Relaxed structures from a DFT study of these cases:
- the reaction O-H* + Ru(tmm)(CO)3 → O-Ru(CO)3(tmm·H)* (Ru(tmm)(CO)3 = tricarbonyl(trimethylenemethane)ruthenium) at a full inhibitor layer of aniline (bound by aniline + OH* → C6H6N* + H2O; 2.7 per nm²), less one molecule per cell, on amorphous TiO2 with 4.1 OH per nm²
- tricarbonyl(trimethylenemethane)ruthenium adsorbed on a full inhibitor layer of aniline (bound by aniline + OH* → C6H6N* + H2O; 2.7 per nm²), less one molecule per cell, on amorphous TiO2 with 4.1 OH per nm²
- the reaction Ru(tmm)(CO)3 → Ru(tmm)(CO)2* + CO (Ru(tmm)(CO)3 = tricarbonyl(trimethylenemethane)ruthenium) at a full inhibitor layer of aniline (bound by aniline + OH* → C6H6N* + H2O; 2.7 per nm²), less one molecule per cell, on amorphous TiO2 with 4.1 OH per nm²
- the reaction [C6H6N]* + Ru(tmm)(CO)3 → [C6H6N]Ru(tmm)(CO)2* + CO (Ru(tmm)(CO)3 = tricarbonyl(trimethylenemethane)ruthenium) at a full inhibitor layer of aniline (bound by aniline + OH* → C6H6N* + H2O; 2.7 per nm²), less one molecule per cell, on amorphous TiO2 with 4.1 OH per nm²
- the reaction [C6H6N]* + Ru(tmm)(CO)3 → [C6H6N]Ru(tmm)(CO)2* + CO (Ru(tmm)(CO)3 = tricarbonyl(trimethylenemethane)ruthenium) at a full inhibitor layer of aniline (bound by aniline + OH* → C6H6N* + H2O; 2.7 per nm²) on amorphous TiO2 with 4.1 OH per nm²
- the reaction O-H* + Ru(tmm)(CO)3 → O-Ru(CO)3(tmm·H)* (Ru(tmm)(CO)3 = tricarbonyl(trimethylenemethane)ruthenium) at a full inhibitor layer of aniline (bound by aniline + OH* → C6H6N* + H2O; 2.7 per nm²) on amorphous TiO2 with 4.1 OH per nm²
- tricarbonyl(trimethylenemethane)ruthenium adsorbed on a full inhibitor layer of aniline (bound by aniline + OH* → C6H6N* + H2O; 2.7 per nm²) on amorphous TiO2 with 4.1 OH per nm²
- the reaction Ru(tmm)(CO)3 → Ru(tmm)(CO)2* + CO (Ru(tmm)(CO)3 = tricarbonyl(trimethylenemethane)ruthenium) at a full inhibitor layer of aniline (bound by aniline + OH* → C6H6N* + H2O; 2.7 per nm²) on amorphous TiO2 with 4.1 OH per nm²

They can include metastable forms and reference structures, such as a clean host or a free molecule. Learned potentials proposed many of the starting structures, and made any amorphous part.

A slab (C31H32N4O74RuTi36), relaxed in r2SCAN+rVV10 with the first 47 atoms held:
178
Lattice="13 0 0 -6.5 11.2583 0 0 0 30" pbc="T T F"
O 7.145 3.862 6
O -3.152 5.491 6.403
O 4.19 3.112 6.476
O 3.922 0.177 6.751
Ti 8.773 4.061 6.781
O -2.293 8.465 6.923
O 9.6 2.466 7.042
Ti 5.65 3.967 7.07
Ti -2.344 6.75 7.475
Ti 3.905 1.723 7.724
O 5.365 5.664 7.66
Ti -2.189 10.043 7.885
O -0.652 6.258 7.987
Ti 9.406 1.253 8.396
O 8.118 4.448 8.43
O 4.618 8.38 8.356
O 4.009 11.092 8.418
O 5.609 2.754 8.466
O 7.615 0.843 8.588
O 2.293 1.978 8.579
O -0.467 9.516 8.633
O -3.709 9.711 8.83
Ti 5.281 6.845 9.042
O 4.681 0.531 9.054
O -3.212 6.684 9.059
O 7.301 7.459 9.077
O 1.489 4.777 9.332
O 6.505 10.214 9.357
Ti 4.756 9.804 9.48
Ti 6.247 1.338 9.596
Ti 8.244 5.801 9.605
Ti 0.101 5.889 9.558
Ti -5.105 9.102 9.731
O 9.809 2.031 9.945
O 3.756 6.204 9.909
Ti 1.299 1.832 10.098
Ti 0.307 9.35 10.187
O 2.165 9.78 10.227
O -0.526 1.768 10.281
O 6.402 5.481 10.282
O 0.693 7.411 10.531
Ti 2.87 4.807 10.566
O -1.097 5.112 10.661
O 4.293 3.589 10.766
O 5.373 8.192 10.752
O -0.17 11.157 10.923
O 1.778 0.325 10.963
O 6.795 2.586 11.066
Ti 10.99 1.424 11.202
O 8.923 5.05 11.159
O 1.796 3.1 11.319
O -1.361 8.965 11.318
O 4.394 10.733 11.269
Ti 5.802 4.259 11.44
O -4.421 8.704 11.415
Ti -2.436 4.948 11.851
Ti 2.679 10.117 11.961
O 1.946 5.504 12.117
O 8.802 0.707 12.181
O 10.707 3.05 12.177
O 4.655 5.605 12.325
Ti 1.51 7.31 12.298
O 3.129 8.128 12.338
Ti -2.88 8.565 12.299
Ti 5.08 7.523 12.372
O 0.951 9.34 12.443
O -2.409 6.765 12.535
Ti 2.167 0.1 12.739
Ti 7.47 1.829 12.655
Ti -0.754 10.386 12.657
O -2.712 10.543 12.726
O 6.788 6.968 12.997
O 11.952 1.191 13.134
Ti 1.872 3.459 13.185
O 6.261 3.91 13.329
O 6.248 0.761 13.435
O 5.505 8.998 13.447
O 2.24 1.707 13.51
O -5.545 10.373 13.65
O -2.145 4.765 13.814
Ti -1.463 2.996 13.91
O 0.519 6.946 13.884
O 0.275 3.646 13.974
H 0.285 6.013 14.016
O -3.775 8.184 14.028
Ti 7.291 8.338 14.044
Ti 5.448 10.814 13.969
O 8.346 2.642 14.092
Ti 4.74 5.022 14.143
O -1.05 9.296 14.117
O 3.514 10.414 14.059
O 3.218 4.081 14.266
Ti -2.914 6.459 14.414
O 4.323 6.777 14.578
H 7.184 0.326 14.78
O 8.537 5.573 14.88
Ti 7.43 4.202 15.003
H 1.077 1.623 15.317
O 7.93 0.307 15.417
O 10.724 2.388 15.4
Ti -0.321 8.279 15.414
O 5.862 4.907 15.637
O -1.686 6.959 15.566
O 1.472 8.825 15.603
C 4.213 0.792 15.717
O 6.705 7.931 15.679
Ti 2.766 10.017 15.697
Ti 8.991 1.894 15.801
N 5.797 10.966 15.822
H 2.037 4.969 16.108
O 4.831 1.598 16.212
Ti 4.985 7.357 16.198
H -3.274 9.178 16.192
H 5.425 10.115 16.259
C 0.884 1.466 16.367
O 8.054 3.221 16.493
O 4.088 8.879 16.48
H -0.361 5.064 16.682
C -0.013 0.467 16.754
H 2.288 2.938 17.002
H 4.166 5.133 17.037
C 1.704 5.562 16.953
N 9.61 0.34 17.142
N -0.766 9.199 17.054
C 1.573 2.19 17.324
C 0.353 5.628 17.269
C -3.178 9.241 17.269
H 10.6 0.406 17.369
N 4.028 6.055 17.442
H 6.916 0.529 17.452
O 8.36 6.267 17.645
H -5.276 9.222 17.612
H 0.067 9.395 17.604
C 2.65 6.234 17.73
C -1.898 9.285 17.841
C 7.266 6.344 17.985
C 12.81 0.215 18.122
C -4.3 9.282 18.076
C -0.079 6.396 18.346
C 8.871 0.417 18.363
C 7.474 0.536 18.377
H 5.678 10.649 18.43
H 4.934 3.457 18.566
H -1.133 6.455 18.588
C 1.369 1.962 18.681
H 6.761 3.582 18.722
C 2.211 7.031 18.788
Ru 5.618 6.212 18.9
C 5.789 3.964 19.004
C 0.484 0.965 19.073
C 0.86 7.099 19.094
C -1.791 9.403 19.238
H 1.908 2.54 19.422
H 2.936 7.554 19.397
C 5.432 7.972 19.521
C -4.188 9.378 19.459
H 10.632 0.346 19.595
C 9.554 0.431 19.586
C 6.797 0.695 19.58
H 5.72 0.808 19.561
H -0.807 9.457 19.686
H 0.541 7.695 19.94
C -2.924 9.447 20.033
H 0.337 0.745 20.124
H 3.466 4.778 20.069
O 5.352 8.994 20.057
H -5.075 9.408 20.079
C 5.626 4.627 20.254
H 7.74 5.122 20.403
C 4.357 5.235 20.483
C 6.736 5.457 20.636
C 8.864 0.57 20.78
C 7.481 0.71 20.787
H -2.817 9.531 21.109
H 4.216 5.838 21.372
H 6.641 6.073 21.522
H 9.418 0.578 21.711
H 6.945 0.838 21.72

A slab (C30H32N4O73RuTi36), relaxed in r2SCAN+rVV10 with the first 47 atoms held:
176
Lattice="13 0 0 -6.5 11.2583 0 0 0 30" pbc="T T F"
O 7.145 3.862 6
O -3.152 5.491 6.403
O 4.19 3.112 6.476
O 3.922 0.177 6.751
Ti 8.773 4.061 6.781
O -2.293 8.465 6.923
O 9.6 2.466 7.042
Ti 5.65 3.967 7.07
Ti -2.344 6.75 7.475
Ti 3.905 1.723 7.724
O 5.365 5.664 7.66
Ti -2.189 10.043 7.885
O -0.652 6.258 7.987
Ti 9.406 1.253 8.396
O 8.118 4.448 8.43
O 4.618 8.38 8.356
O 4.009 11.092 8.418
O 5.609 2.754 8.466
O 7.615 0.843 8.588
O 2.293 1.978 8.579
O -0.467 9.516 8.633
O -3.709 9.711 8.83
Ti 5.281 6.845 9.042
O 4.681 0.531 9.054
O -3.212 6.684 9.059
O 7.301 7.459 9.077
O 1.489 4.777 9.332
O 6.505 10.214 9.357
Ti 4.756 9.804 9.48
Ti 6.247 1.338 9.596
Ti 8.244 5.801 9.605
Ti 0.101 5.889 9.558
Ti -5.105 9.102 9.731
O 9.809 2.031 9.945
O 3.756 6.204 9.909
Ti 1.299 1.832 10.098
Ti 0.307 9.35 10.187
O 2.165 9.78 10.227
O -0.526 1.768 10.281
O 6.402 5.481 10.282
O 0.693 7.411 10.531
Ti 2.87 4.807 10.566
O -1.097 5.112 10.661
O 4.293 3.589 10.766
O 5.373 8.192 10.752
O -0.17 11.157 10.923
O 1.778 0.325 10.963
O 6.795 2.585 11.064
Ti 10.989 1.423 11.202
O 8.925 5.049 11.158
O 1.795 3.099 11.321
O -1.36 8.967 11.326
O 4.393 10.732 11.266
Ti 5.803 4.259 11.44
O -4.425 8.711 11.418
Ti -2.435 4.944 11.851
Ti 2.68 10.116 11.96
O 1.949 5.504 12.117
O 8.803 0.704 12.182
O 10.71 3.047 12.179
O 4.66 5.609 12.326
Ti 1.514 7.309 12.296
O 3.132 8.129 12.341
Ti -2.883 8.561 12.298
Ti 5.085 7.526 12.375
O 0.953 9.339 12.444
O -2.411 6.763 12.533
Ti 2.171 0.096 12.734
Ti 7.468 1.827 12.653
Ti -0.751 10.385 12.666
O -2.711 10.533 12.745
O 6.792 6.971 13.001
O 11.958 1.187 13.134
Ti 1.885 3.45 13.187
O 6.271 3.915 13.324
O 6.245 0.766 13.435
O 5.513 9.002 13.447
O 2.281 1.699 13.503
O -5.539 10.38 13.664
O -2.13 4.764 13.813
Ti -1.454 2.992 13.91
O 0.52 6.944 13.881
O 0.289 3.627 13.978
H 0.285 6.011 14.011
O -3.768 8.183 14.03
Ti 7.296 8.34 14.047
Ti 5.454 10.816 13.982
O 8.35 2.639 14.088
Ti 4.748 5.027 14.144
O -1.03 9.315 14.143
O 3.523 10.418 14.067
O 3.225 4.089 14.263
Ti -2.905 6.457 14.415
O 4.336 6.779 14.589
H 7.177 0.321 14.787
O 8.546 5.571 14.88
Ti 7.439 4.199 14.997
H 1.164 1.528 15.27
O 7.929 0.302 15.416
O 10.728 2.387 15.398
Ti -0.306 8.272 15.42
O 5.867 4.883 15.64
O -1.675 6.953 15.564
O 1.489 8.811 15.603
O 6.709 7.934 15.681
Ti 2.767 10.018 15.7
Ti 8.994 1.892 15.794
N 5.802 10.976 15.836
H 2.059 4.932 16.125
Ti 4.989 7.37 16.21
H -3.226 9.229 16.168
C 0.968 1.415 16.324
H 5.413 10.142 16.29
O 8.058 3.216 16.49
O 4.093 8.891 16.492
C 0.021 0.48 16.746
H -0.338 5.012 16.696
H 2.461 2.823 16.896
H 4.19 5.133 17.037
C 1.723 5.526 16.967
N 9.609 0.343 17.141
N -0.736 9.163 17.077
C -3.148 9.272 17.249
C 1.704 2.134 17.251
C 0.371 5.583 17.283
H 10.599 0.417 17.367
N 4.043 6.051 17.447
H 6.906 0.44 17.452
O 8.374 6.29 17.639
H -5.253 9.298 17.554
H 0.093 9.322 17.643
C 2.663 6.213 17.739
C -1.879 9.271 17.845
C 7.279 6.368 17.977
C -4.284 9.326 18.036
C -0.164 0.287 18.123
C 8.868 0.444 18.359
C 7.467 0.507 18.374
C -0.067 6.347 18.359
H 5.67 10.761 18.465
C 1.49 1.968 18.615
H 4.981 3.471 18.615
H -1.121 6.398 18.601
H 6.808 3.619 18.758
C 2.218 7.007 18.797
Ru 5.634 6.237 18.899
C 0.551 1.037 19.044
C 5.832 3.996 19.038
C 0.867 7.06 19.105
C -1.795 9.362 19.245
H 2.06 2.542 19.336
H 2.938 7.537 19.404
C -4.195 9.395 19.422
C 5.427 8.006 19.49
C 9.553 0.536 19.577
H 10.634 0.495 19.585
H 5.707 0.749 19.556
C 6.788 0.683 19.574
H -0.818 9.388 19.711
H 0.543 7.653 19.952
O 5.332 9.036 20.007
H -5.092 9.436 20.027
C -2.941 9.423 20.02
H 0.396 0.865 20.103
H 3.505 4.799 20.1
C 5.668 4.677 20.279
H 7.776 5.2 20.41
C 4.392 5.274 20.503
C 6.769 5.526 20.643
C 8.862 0.694 20.769
C 7.474 0.774 20.776
H -2.853 9.487 21.099
H 4.248 5.889 21.382
H 6.67 6.155 21.519
H 9.418 0.762 21.696
H 6.937 0.914 21.706

A slab (C25H27N3O75RuTi36), relaxed in r2SCAN+rVV10 with the first 47 atoms held:
167
Lattice="13 0 0 -6.5 11.2583 0 0 0 30" pbc="T T F"
O 7.145 3.862 6
O -3.152 5.491 6.403
O 4.19 3.112 6.476
O 3.922 0.177 6.751
Ti 8.773 4.061 6.781
O -2.293 8.465 6.923
O 9.6 2.466 7.042
Ti 5.65 3.967 7.07
Ti -2.344 6.75 7.475
Ti 3.905 1.723 7.724
O 5.365 5.664 7.66
Ti -2.189 10.043 7.885
O -0.652 6.258 7.987
Ti 9.406 1.253 8.396
O 8.118 4.448 8.43
O 4.618 8.38 8.356
O 4.009 11.092 8.418
O 5.609 2.754 8.466
O 7.615 0.843 8.588
O 2.293 1.978 8.579
O -0.467 9.516 8.633
O -3.709 9.711 8.83
Ti 5.281 6.845 9.042
O 4.681 0.531 9.054
O -3.212 6.684 9.059
O 7.301 7.459 9.077
O 1.489 4.777 9.332
O 6.505 10.214 9.357
Ti 4.756 9.804 9.48
Ti 6.247 1.338 9.596
Ti 8.244 5.801 9.605
Ti 0.101 5.889 9.558
Ti -5.105 9.102 9.731
O 9.809 2.031 9.945
O 3.756 6.204 9.909
Ti 1.299 1.832 10.098
Ti 0.307 9.35 10.187
O 2.165 9.78 10.227
O -0.526 1.768 10.281
O 6.402 5.481 10.282
O 0.693 7.411 10.531
Ti 2.87 4.807 10.566
O -1.097 5.112 10.661
O 4.293 3.589 10.766
O 5.373 8.192 10.752
O -0.17 11.157 10.923
O 1.778 0.325 10.963
O 6.784 2.571 11.065
Ti 10.988 1.418 11.194
O 8.896 5.035 11.156
O 1.808 3.086 11.335
O -1.372 8.976 11.3
O 4.388 10.722 11.271
Ti 5.81 4.254 11.437
O -4.388 8.735 11.419
Ti -2.457 4.95 11.829
Ti 2.661 10.149 11.956
O 10.715 3.047 12.137
O 1.971 5.525 12.098
O 8.773 0.731 12.158
Ti 1.525 7.305 12.288
O 3.136 8.146 12.348
Ti -2.847 8.581 12.325
O 4.702 5.604 12.351
Ti 5.06 7.518 12.371
O 0.942 9.35 12.444
O -2.44 6.766 12.523
Ti 2.137 0.074 12.731
Ti 7.44 1.845 12.68
Ti -0.75 10.404 12.653
O -2.711 10.595 12.726
O 6.809 6.993 12.978
O 11.937 1.172 13.123
Ti 1.861 3.389 13.207
O 6.33 3.882 13.306
O 6.254 0.747 13.473
O 2.108 1.639 13.571
O 5.434 8.947 13.565
O -5.615 10.304 13.565
O -2.24 4.743 13.769
Ti -1.449 3.005 13.862
O 0.246 3.73 13.917
O 0.535 6.903 13.863
H 0.307 5.964 13.979
Ti 7.312 8.328 14.029
O -1.153 9.213 14.031
O 3.481 10.515 14.038
Ti 5.44 10.808 13.981
O 8.367 2.606 14.124
O -3.777 8.181 14.064
O 3.262 3.994 14.196
Ti 4.762 4.952 14.171
Ti -2.917 6.425 14.412
O 4.283 6.675 14.614
Ti 7.482 4.179 15.041
O 8.533 5.622 14.999
H 7.062 0.37 15.055
Ti -0.348 8.225 15.317
O 10.757 2.476 15.364
O -1.596 6.815 15.513
O 1.396 8.877 15.47
O 7.841 0.354 15.641
O 5.884 4.743 15.648
Ti 2.708 10.076 15.646
O 6.75 7.964 15.729
Ti 9.045 1.899 15.79
N 5.984 11.12 15.818
Ti 5.002 7.52 16.076
C 0.656 0.553 16.241
H -4.614 10.047 16.189
H 5.967 10.193 16.25
O 4.052 9.022 16.342
C -4.636 11.115 16.367
C 0.626 1.914 16.546
H -0.316 2.445 16.529
O 8.14 3.222 16.532
H -3.353 8.247 16.605
H 10.886 0.383 16.68
C 3.027 0.52 16.73
O 9.901 0.394 16.75
H -2.549 11.216 16.815
C 1.796 2.575 16.906
C 3.001 1.888 16.981
H 1.759 3.633 17.139
H 2.27 7.325 17.126
N -0.815 8.952 17.053
H 3.909 2.415 17.254
H -0.007 9.393 17.483
N 4.732 6.476 17.662
C -3.097 8.341 17.651
H 5.53 5.902 17.923
C 2.32 6.577 17.91
C -1.799 8.734 18.007
H 0.203 6.574 18.234
C 3.567 6.052 18.287
H 7.944 7.818 18.313
C 1.157 6.152 18.535
H 5.587 9.053 18.483
O 1.96 9.816 18.494
C -4.059 8.114 18.622
H 6.624 10.557 18.765
O 10.99 2.263 19.125
C 5.916 9.835 19.157
C 2.805 10.163 19.195
C 3.602 5.082 19.3
C -1.512 8.912 19.371
C 1.202 5.191 19.542
C 10.87 1.227 19.596
H 4.558 4.662 19.598
H -0.512 9.218 19.662
C 2.432 4.661 19.916
H 0.289 4.859 20.021
C -3.762 8.283 19.97
H 4.544 7.886 20.35
C -2.483 8.69 20.335
Ru 4.222 10.72 20.325
C 5.927 9.547 20.557
H 2.484 3.907 20.693
H -4.519 8.11 20.724
C 4.88 8.682 21.003
H 0.405 0.159 21.05
H -2.235 8.833 21.381
C 6.2 10.671 21.397
C 3.144 11.158 21.847
H 4.754 8.518 22.066
H 6.109 10.558 22.47
O 9.014 0.148 22.769

A slab (C25H27N3O75RuTi36), relaxed in r2SCAN+rVV10 with the first 47 atoms held:
167
Lattice="13 0 0 -6.5 11.2583 0 0 0 30" pbc="T T F"
O 7.145 3.862 6
O -3.152 5.491 6.403
O 4.19 3.112 6.476
O 3.922 0.177 6.751
Ti 8.773 4.061 6.781
O -2.293 8.465 6.923
O 9.6 2.466 7.042
Ti 5.65 3.967 7.07
Ti -2.344 6.75 7.475
Ti 3.905 1.723 7.724
O 5.365 5.664 7.66
Ti -2.189 10.043 7.885
O -0.652 6.258 7.987
Ti 9.406 1.253 8.396
O 8.118 4.448 8.43
O 4.618 8.38 8.356
O 4.009 11.092 8.418
O 5.609 2.754 8.466
O 7.615 0.843 8.588
O 2.293 1.978 8.579
O -0.467 9.516 8.633
O -3.709 9.711 8.83
Ti 5.281 6.845 9.042
O 4.681 0.531 9.054
O -3.212 6.684 9.059
O 7.301 7.459 9.077
O 1.489 4.777 9.332
O 6.505 10.214 9.357
Ti 4.756 9.804 9.48
Ti 6.247 1.338 9.596
Ti 8.244 5.801 9.605
Ti 0.101 5.889 9.558
Ti -5.105 9.102 9.731
O 9.809 2.031 9.945
O 3.756 6.204 9.909
Ti 1.299 1.832 10.098
Ti 0.307 9.35 10.187
O 2.165 9.78 10.227
O -0.526 1.768 10.281
O 6.402 5.481 10.282
O 0.693 7.411 10.531
Ti 2.87 4.807 10.566
O -1.097 5.112 10.661
O 4.293 3.589 10.766
O 5.373 8.192 10.752
O -0.17 11.157 10.923
O 1.778 0.325 10.963
O 6.784 2.569 11.065
Ti 10.988 1.416 11.193
O 8.891 5.031 11.155
O 1.808 3.089 11.332
O -1.37 8.977 11.3
O 4.387 10.718 11.275
Ti 5.811 4.254 11.436
O -4.385 8.742 11.419
Ti -2.461 4.951 11.825
Ti 2.661 10.147 11.956
O 10.718 3.047 12.127
O 1.975 5.526 12.098
O 8.775 0.729 12.158
Ti 1.53 7.307 12.285
Ti -2.846 8.584 12.326
O 4.711 5.606 12.36
Ti 5.068 7.519 12.374
O 3.138 8.147 12.353
O 0.942 9.347 12.445
O -2.443 6.767 12.519
Ti 2.136 0.074 12.732
Ti 7.443 1.845 12.68
Ti -0.749 10.408 12.653
O -2.706 10.601 12.727
O 6.816 7.009 12.973
O 11.933 1.172 13.12
Ti 1.861 3.396 13.202
O 6.347 3.884 13.298
O 6.263 0.744 13.478
O 2.101 1.644 13.563
O 5.428 8.952 13.571
O -5.619 10.309 13.565
O -2.27 4.734 13.763
Ti -1.446 3.009 13.851
O 0.241 3.751 13.898
O 0.548 6.893 13.866
H 0.314 5.954 13.975
Ti 7.312 8.341 14.033
O -1.156 9.209 14.033
Ti 5.426 10.812 13.99
O 8.374 2.593 14.128
O -3.778 8.191 14.061
O 3.476 10.528 14.074
O 3.266 3.999 14.188
Ti 4.773 4.946 14.182
Ti -2.929 6.426 14.404
O 4.314 6.666 14.64
Ti 7.497 4.172 15.031
O 8.508 5.642 14.991
H 7.078 0.376 15.074
Ti -0.335 8.204 15.294
O 10.776 2.473 15.357
O -1.591 6.793 15.482
O 1.394 8.885 15.465
O 7.842 0.368 15.678
O 5.887 4.67 15.657
O 6.754 7.979 15.736
Ti 2.705 10.081 15.689
Ti 9.07 1.901 15.796
N 5.985 11.125 15.824
Ti 5.011 7.535 16.102
C 0.664 0.556 16.223
H -4.627 10.04 16.205
H 5.97 10.201 16.262
O 4.05 9.029 16.371
C -4.634 11.112 16.353
C 0.651 1.925 16.488
H -0.287 2.464 16.472
O 8.197 3.251 16.529
H -3.368 8.39 16.545
H 10.904 0.401 16.689
C 3.042 0.515 16.679
O 9.921 0.415 16.779
C 1.831 2.585 16.805
H -2.539 11.201 16.765
C 3.031 1.891 16.884
H 1.809 3.651 17.002
H 3.944 2.424 17.123
H 2.278 7.262 17.098
N -0.803 8.821 17.077
C -3.113 8.265 17.589
H 0.032 9.14 17.556
N 4.75 6.446 17.654
H 5.855 1.235 17.853
H 5.556 5.885 17.919
C 2.331 6.483 17.851
C -1.789 8.487 17.994
H 0.207 6.401 18.118
H 6.559 2.893 18.216
C 3.582 5.974 18.236
H 7.895 7.768 18.165
O 1.851 9.868 18.311
C 1.166 6 18.43
C -4.089 7.923 18.511
C 6.217 1.938 18.594
C 1.601 10.766 18.992
C 3.619 4.964 19.209
O 10.079 2.672 19.271
C 1.213 5.005 19.402
C -1.485 8.36 19.361
H 4.577 4.553 19.51
C 9.177 2.041 19.581
H -0.463 8.517 19.692
H -1.442 11.053 19.678
C 2.448 4.49 19.782
H 0.299 4.629 19.844
C 5.731 1.841 19.934
C -3.777 7.797 19.861
Ru 7.636 1 20.05
C -2.468 8.022 20.277
C 5.461 0.513 20.382
H 2.505 3.703 20.525
H 6.743 3.66 20.559
H 8.456 7.536 20.58
C 6.399 2.683 20.878
H -2.207 7.927 21.325
H 5.207 0.35 21.422
C 8.29 0.331 21.726
H 6.162 2.58 21.93
O 2.146 11.19 22.736

A slab (C18H21N3O72Ti36), relaxed in r2SCAN+rVV10 with the first 47 atoms held:
150
Lattice="13 0 0 -6.5 11.2583 0 0 0 30" pbc="T T F"
O 7.145 3.862 6
O -3.152 5.491 6.403
O 4.19 3.112 6.476
O 3.922 0.177 6.751
Ti 8.773 4.061 6.781
O -2.293 8.465 6.923
O 9.6 2.466 7.042
Ti 5.65 3.967 7.07
Ti -2.344 6.75 7.475
Ti 3.905 1.723 7.724
O 5.365 5.664 7.66
Ti -2.189 10.043 7.885
O -0.652 6.258 7.987
Ti 9.406 1.253 8.396
O 8.118 4.448 8.43
O 4.618 8.38 8.356
O 4.009 11.092 8.418
O 5.609 2.754 8.466
O 7.615 0.843 8.588
O 2.293 1.978 8.579
O -0.467 9.516 8.633
O -3.709 9.711 8.83
Ti 5.281 6.845 9.042
O 4.681 0.531 9.054
O -3.212 6.684 9.059
O 7.301 7.459 9.077
O 1.489 4.777 9.332
O 6.505 10.214 9.357
Ti 4.756 9.804 9.48
Ti 6.247 1.338 9.596
Ti 8.244 5.801 9.605
Ti 0.101 5.889 9.558
Ti -5.105 9.102 9.731
O 9.809 2.031 9.945
O 3.756 6.204 9.909
Ti 1.299 1.832 10.098
Ti 0.307 9.35 10.187
O 2.165 9.78 10.227
O -0.526 1.768 10.281
O 6.402 5.481 10.282
O 0.693 7.411 10.531
Ti 2.87 4.807 10.566
O -1.097 5.112 10.661
O 4.293 3.589 10.766
O 5.373 8.192 10.752
O -0.17 11.157 10.923
O 1.778 0.325 10.963
O 6.784 2.573 11.062
Ti 10.989 1.418 11.193
O 8.901 5.038 11.157
O 1.806 3.087 11.333
O -1.371 8.973 11.305
O 4.388 10.724 11.271
Ti 5.809 4.256 11.437
O -4.385 8.721 11.415
Ti -2.454 4.949 11.833
Ti 2.661 10.152 11.954
O 10.712 3.046 12.142
O 1.968 5.524 12.099
O 8.769 0.732 12.155
Ti 1.526 7.307 12.287
O 3.136 8.145 12.349
Ti -2.851 8.575 12.326
O 4.7 5.606 12.352
Ti 5.061 7.52 12.373
O 0.943 9.35 12.446
O -2.431 6.763 12.533
Ti 2.139 0.078 12.731
Ti 7.435 1.846 12.676
Ti -0.752 10.401 12.652
O -2.714 10.586 12.73
O 6.808 6.993 12.982
O 11.94 1.174 13.122
Ti 1.854 3.398 13.204
O 6.335 3.886 13.302
O 6.247 0.749 13.467
O 2.11 1.647 13.564
O 5.433 8.945 13.576
O -5.614 10.302 13.555
O -2.252 4.735 13.78
Ti -1.458 2.997 13.868
O 0.234 3.728 13.911
O 0.538 6.907 13.867
H 0.31 5.968 13.979
Ti 7.309 8.326 14.037
O -1.142 9.22 14.044
O 3.482 10.517 14.024
Ti 5.448 10.81 13.981
O 8.361 2.599 14.128
O -3.778 8.177 14.066
O 3.254 4.008 14.194
Ti 4.759 4.959 14.174
Ti -2.92 6.423 14.418
O 4.291 6.682 14.618
H 7.063 0.367 15.015
Ti 7.481 4.174 15.036
O 8.528 5.623 15.003
Ti -0.347 8.223 15.324
O 10.745 2.444 15.369
O -1.599 6.82 15.521
O 1.399 8.873 15.493
O 7.831 0.345 15.617
O 5.881 4.721 15.648
Ti 2.712 10.077 15.626
O 6.747 7.963 15.736
Ti 9.031 1.886 15.795
N 5.996 11.115 15.811
Ti 4.994 7.535 16.088
C 0.668 0.556 16.215
H -4.59 10.059 16.156
H 5.988 10.19 16.246
C -4.618 11.128 16.326
O 4.044 9.038 16.357
C 0.637 1.921 16.506
H -0.308 2.446 16.496
O 8.14 3.217 16.533
H -3.346 8.265 16.608
C 3.048 0.543 16.663
H -2.524 11.245 16.737
O 9.84 0.364 16.803
H 10.82 0.357 16.794
C 1.808 2.592 16.84
C 3.018 1.913 16.905
H 1.768 3.652 17.063
H 2.253 7.372 17.147
N -0.808 8.967 17.059
H 3.926 2.447 17.157
H -0.004 9.423 17.479
N 4.701 6.449 17.633
C -3.099 8.389 17.653
H 5.487 5.849 17.871
C 2.293 6.598 17.905
C -1.8 8.779 18.01
H 0.178 6.618 18.236
C 3.531 6.031 18.252
H 7.93 7.911 18.309
C 1.125 6.168 18.517
C -4.073 8.203 18.62
C 3.552 5.023 19.228
C -1.526 8.995 19.372
H 4.5 4.573 19.505
C 1.157 5.171 19.488
H -0.526 9.297 19.666
C 2.378 4.602 19.833
H 0.242 4.838 19.96
C -3.789 8.411 19.965
C -2.507 8.812 20.331
H 2.419 3.818 20.58
H -4.555 8.273 20.716
H -2.269 8.983 21.374
